Relaxed structures: amorphous Si39Hf37Al24 oxide

A learned potential made each cell by melting and quenching, and DFT then relaxed it at 0 K.

A cell of the glass, with its volume free (Al8Hf13O66Si14), relaxed in r2SCAN+rVV10:
101
Lattice="11.0867 0 0 0 11.0867 0 0 0 11.0867" pbc="T T T"
Hf 9.957 4.262 0.058
O 1.567 8.539 0.122
O 9.876 8.66 0.149
O 5.059 10.676 0.118
O 9.946 2.243 0.263
O 7.71 0.61 0.401
Hf 1.446 6.391 0.444
O 6.718 8.637 0.364
O 2.618 2.838 0.537
O 7.826 3.436 0.476
O 9.085 6.016 0.61
Hf 1.441 1.12 0.724
Si 8.486 1.911 0.918
O 5.285 3.887 0.86
O 0.489 4.899 1.086
O 2.867 10.795 1.259
Al 4.592 11.029 1.83
Si 6.371 8.465 1.999
Hf 3.946 3.109 2.067
O 0.379 1.327 2.249
O 2.405 6.808 2.173
O 5.551 7.083 2.167
O 4.835 1.475 2.483
O 5.424 9.665 2.496
O 8.646 1.846 2.56
O 9.908 9.922 2.562
O 10.135 7.186 2.729
O 9.667 4.448 2.759
O 7.768 8.352 2.758
Si 9.317 8.567 3.171
O 2.32 2.79 3.323
O 4.062 4.594 3.518
Si 10.192 5.773 3.511
Hf 10.411 0.464 3.632
Al 9.154 3.084 3.704
Si 1.849 6.991 3.659
O 0.768 5.691 3.927
Hf 5.219 6.219 3.882
O 1.188 8.4 3.935
O 6.882 5.362 4.306
Hf 2.313 4.237 4.501
O 10.391 2.301 4.66
O 0.801 10.829 4.715
O 2.975 6.56 4.789
O 9.415 8.618 4.764
O 9.423 5.786 4.93
O 9.02 0.223 5.224
O 8.262 3.451 5.228
Si 1.381 9.441 5.196
Si 8.018 5.069 5.421
O 5.401 7.478 5.363
O 2.925 9.249 5.598
O 3.055 3.906 6.228
O 0.465 8.886 6.437
Hf 9.371 9.66 6.394
Hf 9.283 1.855 6.474
Hf 3.889 7.814 6.493
O 7.419 9.546 6.694
O 7.735 5.562 6.902
O 2.258 0.394 7.179
O 5.504 3.514 7.153
O 10.224 0.229 7.504
O 7.605 1.92 7.525
O 10.6 2.993 7.462
Si 4.062 4.165 7.466
O 0.251 5.546 7.503
O 9.463 7.821 7.517
O 4.779 9.518 7.459
O 4.233 5.819 7.672
Al 3.817 11.058 7.842
Al 8.04 6.879 7.945
Hf 0.362 7.476 7.929
Si 6.382 9.314 7.866
O 5.097 1.081 8.061
Si 6.142 2.315 8.089
O 2.457 7.529 8.132
O 6.39 7.681 8.247
Si 10.714 4.311 8.364
Hf 0.895 0.214 8.534
O 3.416 3.57 8.789
O 0.29 9.268 9.028
O 9.36 4.671 9.207
Al 3.55 6.524 9.16
O 6.837 10.097 9.167
O 2.923 10.396 9.302
O 6.247 2.932 9.602
O 1.469 1.698 9.73
O 0.573 4.078 9.706
O 8.209 7.292 9.689
Al 2.184 3.351 9.948
O 10.971 6.825 9.995
Al 6.366 7.297 10.146
O 4.496 7.74 10.127
O 6.35 5.547 10.286
O 2.743 5.573 10.365
Si 9.468 7.165 10.687
Si 0.177 9.278 10.659
Si 6.403 4.011 10.803
Hf 3.473 9.438 10.821
Al 6.762 10.425 10.826
O 0.314 10.853 10.84

A cell of the glass, with its volume free (Al8Hf13O64Si13), relaxed in r2SCAN+rVV10:
98
Lattice="11.006 0 0 0 11.006 0 0 0 11.006" pbc="T T T"
Al 7.896 9.724 0.065
O 2.02 7.457 0.242
O 7.602 7.952 0.383
Hf 9.284 4.695 0.556
O 2.912 0.525 0.749
O 8.212 3.027 0.9
O 0.191 4.568 0.945
Hf 1.74 5.737 1.038
O 4.846 7.313 1.114
Hf 6.328 2.808 1.26
O 5.608 0.556 1.52
Hf 6.505 6.388 1.502
Si 10.027 10.908 1.488
O 8.326 10.557 1.615
O 10.82 9.561 1.841
Si 4.029 0.907 1.856
O 4.128 2.535 2.048
O 8.558 5.81 2.086
O 5.752 4.552 2.209
O 10.47 1.039 2.526
Al 6.937 0.08 2.617
O 0.974 7.119 2.779
O 2.697 5.376 2.862
O 7.043 1.789 3.126
Al 0.022 8.553 3.206
O 3.663 0.238 3.274
O 6.97 7.264 3.423
Hf 4.146 4.02 3.489
Al 8.674 6.646 3.61
O 6.686 9.91 3.81
Si 1.759 6.285 3.934
O 9.471 8.163 3.906
Si 10.73 1.116 4.155
O 10.607 2.685 4.471
O 2.513 3.183 4.515
Si 6.561 8.48 4.481
Si 6.625 2.27 4.629
O 1.244 0.687 4.67
O 4.99 2.428 4.678
O 0.784 5.362 4.741
O 4.77 5.46 4.681
O 0.628 8.972 4.817
O 9.698 0.095 4.861
Hf 3.164 1.226 4.887
O 7.177 3.745 4.916
O 9.002 5.59 4.909
O 2.735 7.15 4.915
O 5.021 8.187 4.855
Al 0.872 3.679 5.039
Si 4.296 6.826 5.333
O 7.202 1.193 5.631
Si 8.273 4.515 5.808
O 7.515 8.301 5.809
Hf 9.695 9.291 5.867
Hf 1.872 9.561 6.265
O 3.311 10.876 6.258
O 9.164 3.478 6.668
O 0.917 3.568 6.812
O 7.511 5.482 6.948
O 4.542 6.702 6.925
O 9.747 7.672 7.003
Al 8.109 7.189 7.105
O 0.254 10.076 7.215
Hf 7.819 1.048 7.449
O 3.386 2.675 7.521
O 8.741 10.294 7.506
O 2.652 8.359 7.607
O 5.988 0.59 8.021
Si 2.094 3.524 7.96
Si 4.122 7.855 7.986
O 6.963 2.913 8.167
O 5.255 8.936 8.157
Hf 10.334 3.21 8.284
O 2.57 5.041 8.336
O 9.69 1.392 8.495
Hf 5.039 2.283 8.686
O 5.078 4.57 8.917
Hf 7.16 4.795 8.936
O 7.747 6.975 8.866
Hf 10.418 10.551 9.06
O 1.132 2.997 9.158
Al 5.309 10.344 9.177
O 3.922 0.61 9.318
O 9.094 4.219 9.447
Si 3.727 5.312 9.436
O 4.039 6.958 9.425
O 1.375 10.638 9.664
O 9.197 9.049 9.922
Si 8.647 7.503 10.152
O 6.648 10.438 10.243
Si 2.836 10.843 10.278
O 3.811 9.502 10.379
O 5.495 2.57 10.546
O 9.746 6.487 10.621
O 10.019 0.263 10.931
O 3.211 4.943 10.911
O 7.063 5.287 10.89
Al 3.664 7.892 11.005

A cell of the glass, with its volume free (Al8Hf13O66Si14), relaxed in r2SCAN+rVV10:
101
Lattice="11.0031 0 0 0 11.0031 0 0 0 11.0031" pbc="T T T"
Si 10.23 2.502 0.175
O 5.886 7.338 0.314
O 8.72 3.014 0.44
Hf 9.909 6.798 0.545
O 10.346 0.973 0.566
O 2.935 0.919 0.711
O 0.375 3.441 0.75
O 7.765 10.14 0.899
Al 9.606 10.448 0.854
Hf 2.429 3.232 1.069
O 3.08 5.187 1.203
O 6.657 4.434 1.318
Hf 5.073 5.891 1.275
O 9.968 8.727 1.258
O 5.694 0.721 1.638
O 4.315 2.793 1.723
O 1.389 9.979 1.826
O 9.003 5.829 1.943
O 0.644 7.053 1.911
Si 2.315 0.26 2.053
Si 6.7 10.536 2.086
O 1.477 1.605 2.607
O 3.804 7.119 2.682
O 6.01 9.232 2.685
Hf 2.073 6.065 2.797
Hf 0.184 8.834 2.844
Al 5.34 2.006 2.949
O 9.933 10.564 2.877
O 1.731 4.071 3.004
O 6.241 6.281 3.044
Hf 7.733 4.801 3.098
O 7.563 0.374 3.189
O 3.219 10.787 3.305
O 6.274 3.293 3.713
Si 1.589 2.687 3.81
Hf 5.275 7.828 3.84
O 9.045 3.622 3.953
Si 8.806 10.802 4.026
O 5.188 0.967 4.386
O 3.001 2.374 4.563
O 1.307 6.605 4.561
Si 4.022 10.925 4.728
O 10.817 8.791 4.807
O 8.35 9.456 4.799
O 0.37 2.758 4.852
O 4.556 9.396 5.053
O 9.139 0.812 5.275
Al 9.438 2.617 5.284
O 7.175 5.144 5.279
Al 6.424 3.509 5.469
O 3.788 6.84 5.562
O 8.912 7.106 5.664
O 6.287 7.594 5.737
Si 9.474 8.641 5.702
O 2.429 4.411 5.759
O 3.09 0.183 6.028
Si 3.354 3.079 6.02
Si 7.472 6.502 6.145
O 7.744 2.605 6.175
O 4.887 3.32 6.291
Al 0.878 3.47 6.444
Hf 2.003 6.311 6.361
Al 7.907 0.972 6.796
Hf 4.548 8.212 6.798
O 10.379 2.603 6.948
O 2.249 2.45 7.131
O 6.589 0.007 7.239
O 9.622 9.283 7.159
O 0.524 4.944 7.336
O 2.484 8.057 7.487
O 7.443 6.26 7.699
Hf 2.735 0.389 7.991
O 4.475 9.888 7.961
O 0.372 0.373 8.248
O 8.845 1.008 8.252
Si 10.299 1.622 8.253
O 2.701 5.457 8.411
O 4.911 6.975 8.363
Si 5.956 10.293 8.532
Al 10.428 9.753 8.632
O 6.796 8.906 8.908
O 3.979 1.404 8.997
O 0.417 8.374 9.11
Si 2.019 8.467 9.083
Hf 1.027 4.482 9.318
Si 3.794 6.232 9.322
O 2.364 9.999 9.361
O 10.613 2.688 9.488
Hf 6.736 6.608 9.534
O 7.715 4.952 10.004
O 2.885 7.423 10.021
O 9.393 10.033 10.033
O 5.968 10.95 10.007
O 2.479 3.421 10.148
O 4.839 5.368 10.208
O 0.093 5.789 10.325
Al 7.842 9.236 10.313
O 6.268 2.71 10.411
O 8.382 7.547 10.419
Hf 4.838 1.434 10.774
Si 7.338 3.748 10.975

A cell of the glass, with its volume free (Al10Hf13O67Si13), relaxed in r2SCAN+rVV10:
103
Lattice="10.9893 0 0 0 10.9893 0 0 0 10.9893" pbc="T T T"
O 3.606 2.2 0.147
Al 10.9 4.421 0.064
O 2.563 8.431 0.415
O 7.734 2.372 0.481
Hf 5.652 5.614 0.48
O 6.348 10.685 0.456
O 7.632 5.002 0.616
O 5.955 7.743 0.558
Al 7.806 0.549 0.935
O 0.167 1.327 1.269
Hf 5.15 9.484 1.324
O 3.403 10.514 1.416
O 5.541 3.553 1.503
O 1.78 6.439 1.605
Al 3.992 2.654 1.787
O 10.506 4.803 1.769
Si 7.031 2.954 1.853
O 8.545 10.348 1.979
Al 8.728 5.142 2.169
O 4.814 5.943 2.214
O 0.743 9.883 2.183
O 2.663 3.645 2.287
O 6.829 1.438 2.411
Hf 1.821 8.272 2.458
Si 0.483 0.44 2.569
O 8.001 3.721 2.848
Hf 1.418 4.918 2.917
O 4.304 1.468 3.148
O 8.125 6.468 3.121
O 3.604 8.296 3.21
O 5.607 9.927 3.224
O 1.706 1.139 3.329
Si 8.998 10.452 3.474
Al 5.878 0.645 3.589
O 10.277 0.409 3.681
Si 4.696 5.693 3.783
O 0.596 7.617 3.975
O 9.17 8.943 4.133
Si 3.03 1.004 4.179
O 7.788 0.126 4.344
O 5.197 4.23 4.331
O 3.088 5.703 4.285
O 0.577 4.298 4.529
O 5.498 6.954 4.515
Hf 7.585 7.369 4.733
O 3.308 10.521 4.755
Hf 4.479 8.938 4.863
Si 10.471 8.24 4.99
O 3.073 2.172 5.279
O 5.721 0.764 5.388
O 6.538 9.144 5.526
O 9.47 7.096 5.613
Si 6.98 10.732 5.697
Hf 4.586 3.205 5.929
O 10.988 9.354 5.988
Si 0.433 4.317 6.14
Al 2.967 5.986 6.074
O 3.238 7.722 6.174
O 7.276 6.23 6.43
O 9.939 4.623 6.558
O 0.802 2.866 6.74
O 1.521 5.385 6.727
O 4.389 5.098 6.76
O 7.867 10.972 6.954
O 1.785 0.509 7.128
O 6.219 3.075 7.059
Al 9.01 5.951 7.06
Al 0.688 10.171 7.367
O 4.454 9.375 7.484
Si 1.853 2.017 7.581
Si 3.16 8.38 7.733
O 3.341 2.809 7.785
Hf 6.206 5.269 7.869
O 1.76 9.018 8.062
O 9.516 7.155 8.205
O 8.082 4.756 8.269
Si 6.368 2.268 8.487
O 10.397 10.824 8.485
O 5.547 0.911 8.581
O 7.931 1.92 8.837
O 3.318 7.158 8.795
Al 5.253 10.202 8.823
Hf 8.435 10.827 8.822
O 6.873 9.417 9.109
O 1.44 2.178 9.199
O 6.027 3.599 9.442
O 6.29 6.469 9.443
Hf 3.064 3.422 9.813
Si 9.851 7 9.756
Hf 8.343 3.773 9.994
O 0.415 7.265 10.121
Al 7.052 7.949 10.125
O 4.164 9.845 10.121
O 9.723 5.399 10.192
Hf 0.019 1.026 10.315
O 10.162 2.967 10.377
O 1.515 4.64 10.442
O 1.517 10.718 10.381
O 3.946 5.188 10.497
Hf 2.243 6.642 10.454
O 8.735 7.867 10.549
O 9.075 0.312 10.643
Si 2.791 10.027 10.979

A cell of the glass, with its volume free (Al8Hf13O66Si14), relaxed in r2SCAN+rVV10:
101
Lattice="10.8201 0 0 0 10.8201 0 0 0 10.8201" pbc="T T T"
Al 5.038 5.823 0.211
O 7.59 8.976 0.461
Si 8.151 10.543 0.541
O 9.768 10.554 0.518
O 5.761 2.07 0.727
O 0.944 4.332 0.702
O 6.422 6.897 0.688
Al 2.258 10.481 0.736
O 3.952 0.11 0.82
Al 1.367 2.579 0.87
Si 6.544 3.432 1.057
Si 0.226 8.181 1.093
O 1.251 6.803 1.191
O 3.299 2.839 1.279
O 8.075 3.231 1.3
Si 4.372 1.536 1.361
O 10.446 2.327 1.428
O 3.795 5.728 1.523
Hf 9.763 4.208 1.603
O 1.173 9.368 1.568
O 1.552 0.974 1.676
Al 10.648 0.58 1.767
O 9.764 7.883 1.996
O 7.741 0.204 2.057
Hf 7.783 7.59 2.102
Si 2.521 6.53 2.179
O 5.809 4.107 2.366
O 8.228 5.65 2.561
O 2.937 7.905 2.852
O 4.653 1.635 3.003
Hf 3.752 3.978 3.018
O 6.008 6.997 3.284
O 2.235 5.436 3.362
O 10.165 10.762 3.358
O 10.316 4.186 3.49
O 3.289 10.36 3.585
Hf 6.779 5.192 3.887
O 7.74 8.682 3.87
Hf 8.068 10.692 3.942
Si 4.54 0.433 4.14
Si 2.745 8.923 4.113
O 2.445 3.109 4.227
O 5.866 10.299 4.25
O 4.885 4.462 4.619
O 1.164 9.042 4.564
O 7.553 1.582 4.722
Hf 0.891 4.481 4.707
Si 0.168 10.353 4.749
Hf 5.856 8.255 4.828
O 1.128 0.688 5.235
O 7.746 4.118 5.232
O 3.887 8.415 5.152
O 4.19 1.114 5.528
O 6.247 6.38 5.73
O 9.606 10.35 5.673
O 0.24 5.95 5.825
Si 7.735 2.641 5.918
Hf 2.431 1.94 5.968
O 0.729 3.219 6.253
O 8.638 6.756 6.456
Hf 5.16 4.507 6.608
O 9.087 2.216 6.751
O 6.801 8.472 6.765
O 6.383 2.724 6.89
O 3.478 3.484 7.025
Si 10.006 6.124 7.003
Si 7.165 6.777 7.16
O 7.456 0.268 7.395
Al 9.537 0.332 7.368
O 4.118 6.083 7.373
Al 10.498 3.179 7.708
O 6.722 5.225 7.743
O 9.517 4.747 7.822
O 2.253 1.296 7.864
O 0.335 10.186 7.939
Si 7.303 9.556 7.956
O 10.618 7.04 8.177
O 8.894 9.41 8.311
O 10.522 1.527 8.524
O 1.023 4.173 8.744
Hf 6.586 1.638 8.791
Al 10.501 8.728 8.758
Si 1.131 0.627 8.902
Si 3.654 6.327 8.881
O 7.467 7.109 8.851
Hf 3.008 3.062 8.971
O 6.151 9.428 9.048
O 4.727 2.141 9.146
O 7.86 3.057 9.209
O 2.197 6.842 9.254
Hf 7.947 4.951 9.392
O 3.811 4.87 9.724
O 4.779 7.137 9.785
Hf 0.665 5.738 9.947
O 1.69 10.324 9.934
O 1.689 1.974 10.065
Al 6.446 8.038 10.097
O 7.517 0.571 10.178
O 10.718 8.014 10.348
O 9.498 5.381 10.639
O 6.266 4.535 10.685

A cell of the glass, with its volume free (Al8Hf13O66Si14), relaxed in r2SCAN+rVV10:
101
Lattice="10.9151 0 0 0 10.9151 0 0 0 10.9151" pbc="T T T"
O 3.233 3.26 0.145
O 5.426 5.05 0.286
O 9.272 4.53 0.493
Al 5.198 7.044 0.495
O 2.073 7.965 0.475
Si 1.619 3.11 0.586
Si 10.537 0.921 0.691
Al 2.931 9.502 0.745
Hf 7.262 1.359 0.769
O 4.628 8.938 0.757
Si 8.977 9.429 0.98
O 9.172 1.679 1.114
O 1 1.683 1.162
Hf 5.103 3.347 1.267
O 10.296 10.323 1.299
O 7.514 10.216 1.363
O 7.169 3.329 1.571
Hf 1.817 6.303 1.713
Si 8.453 4.309 1.84
O 3.92 6.481 1.819
O 6.5 7.64 1.775
O 9.023 8.032 1.761
Al 5.968 9.34 1.783
O 1.628 4.158 1.867
O 5.579 1.404 2.073
O 2.436 10.261 2.211
O 7.893 5.687 2.475
Si 7.872 7.27 2.676
O 9.369 3.74 3.016
O 4.586 4.191 3.063
O 0.697 7.035 3.126
Si 4.226 5.795 3.296
O 5.474 9.775 3.361
O 3.138 1.62 3.69
O 2.671 5.61 3.764
Hf 5.151 0.899 4.045
Hf 2.426 3.486 3.991
O 5.161 6.761 4.147
Hf 2.252 10.582 4.083
O 7.966 7.782 4.17
O 2.916 8.402 4.192
Si 1.425 7.765 4.38
O 0.618 9.203 4.44
O 7.073 0.767 4.519
O 0.679 3.055 4.629
Hf 9.924 3.955 4.846
Hf 4.877 8.601 4.96
O 3.97 10.482 5.142
O 0.882 0.365 5.594
O 8.939 10.198 5.57
O 5.203 2.022 5.769
O 3.155 3.703 5.783
O 6.616 9.334 5.798
Al 10.572 9.759 5.828
Si 7.455 10.77 5.758
O 1.407 7.115 5.867
O 8.642 3.092 5.992
O 5.546 4.667 6.007
O 10.312 5.473 6.006
Al 8.111 8.123 5.992
O 9.962 8.026 6.226
Si 4.602 3.373 6.378
O 7.448 6.554 6.54
Si 0.017 6.784 6.662
Si 5.978 6.012 6.778
O 4.996 7.408 6.776
Si 1.154 0.451 7.208
O 7.317 0.475 7.264
O 2.505 10.566 7.512
Si 8.671 2.973 7.585
O 10.827 10.278 7.593
O 9.474 1.589 7.924
O 1.206 1.881 7.877
O 8.173 8.88 7.869
O 4.572 3.097 8.026
O 7.246 3.127 8.243
O 5.549 5.704 8.346
O 0.347 6.739 8.263
O 9.85 3.841 8.398
Hf 6.02 1.532 8.582
O 3.416 8.5 8.639
Hf 8.931 10.645 8.599
O 4.825 10.841 8.647
Al 4.912 7.455 8.671
O 2.57 5.227 8.757
Si 3.38 10.165 8.807
Al 10.861 2.312 8.966
Al 7.905 7.944 9.339
Hf 4.244 4.556 9.474
O 8.752 6.491 9.516
Hf 2.028 7.001 9.48
O 7.531 0.659 9.805
Hf 10.147 5.256 9.837
O 6.217 7.824 9.836
O 10.498 0.809 9.98
O 3.998 6.638 10.089
O 0.662 3.396 10.218
O 2.673 10.455 10.216
O 8.868 9.214 10.276
O 5.722 2.297 10.489
O 0.852 5.976 10.846
